Relaxed point defects in Fe3Co4Ge2 (P-3m1)

Each is one defect in a periodic cell, named by the atoms that it adds and removes. Nearby atoms may have rearranged, and its site needn't be the most stable one. Unless it was free, the lattice is the bulk crystal's, which may come from another functional.

Pb in place of one Ge atom (Co36Fe27Ge17Pb, net moment 131.2 μB), relaxed in r2SCAN:
81
Lattice="6.0278 -3.4802 -7.4646 0 6.9604 -7.4646 6.0278 3.4802 7.4646" pbc="T T T"
Co 6.031 3.472 -12.466
Fe 6.031 1.133 -10.743
Fe 3.996 4.627 -10.747
Fe 8.066 4.627 -10.747
Co 6.031 3.376 -9.986
Ge 6.031 -1.158 -9.144
Ge 4.012 2.309 -9.125
Ge 8.05 2.31 -9.125
Ge 1.997 5.8 -9.125
Pb 6.031 5.802 -9.133
Ge 10.065 5.8 -9.125
Co 6.031 1.156 -8.273
Co 3.936 4.592 -8.228
Co 8.126 4.593 -8.228
Fe 6.031 3.457 -7.443
Co 6.031 -1.158 -6.695
Co 4.018 2.317 -6.657
Co 8.044 2.317 -6.657
Co 2.006 5.801 -6.657
Co 10.056 5.801 -6.657
Co 6.031 5.802 -6.551
Ge 6.031 1.163 -5.811
Ge 4.012 4.637 -5.783
Ge 8.05 4.637 -5.783
Co 4.013 0.007 -5.001
Co 8.049 0.007 -5.002
Co 2.008 3.479 -4.979
Co 6.031 3.481 -4.97
Co 10.054 3.479 -4.979
Co 4.021 6.963 -4.97
Co 8.041 6.963 -4.97
Fe 6.031 -1.158 -4.294
Fe 4.016 2.325 -4.201
Fe 8.046 2.325 -4.201
Fe 2.013 5.795 -4.201
Fe 6.031 5.802 -4.164
Fe 10.05 5.795 -4.201
Fe 1.987 1.177 -3.278
Fe 6.03 1.191 -3.282
Fe 10.074 1.176 -3.278
Fe 4.019 4.64 -3.256
Fe 8.043 4.64 -3.257
Fe 6.031 8.125 -3.257
Co 3.93 0.055 -2.522
Co 8.132 0.055 -2.521
Co 2.011 3.481 -2.485
Co 6.031 3.491 -2.475
Co 10.051 3.481 -2.485
Co 4.03 6.958 -2.475
Co 8.032 6.958 -2.475
Ge 4.016 2.336 -1.66
Ge 8.046 2.336 -1.66
Ge 6.031 5.802 -1.646
Co 2.008 1.165 -0.808
Co 10.054 1.165 -0.808
Co 6.031 1.26 -0.764
Co 4.023 4.643 -0.8
Co 8.039 4.642 -0.8
Co 6.031 8.121 -0.8
Fe 4 0.014 0.021
Fe 8.062 0.014 0.022
Fe 2.014 3.483 -0.008
Fe 6.031 3.507 0.015
Fe 10.048 3.483 -0.009
Fe 4.044 6.95 0.015
Fe 8.018 6.949 0.015
Co 4.019 2.328 0.808
Co 8.043 2.328 0.808
Co 6.031 5.802 0.816
Ge 2.013 1.161 1.654
Ge 6.031 1.173 1.681
Ge 10.049 1.161 1.654
Ge 4.024 4.643 1.66
Ge 8.038 4.643 1.661
Ge 6.031 8.12 1.661
Co 6.031 3.487 2.486
Fe 4.027 2.325 3.264
Fe 8.034 2.325 3.264
Fe 6.031 5.802 3.254
Co 6.031 3.484 4.98
Fe 6.031 3.48 7.456
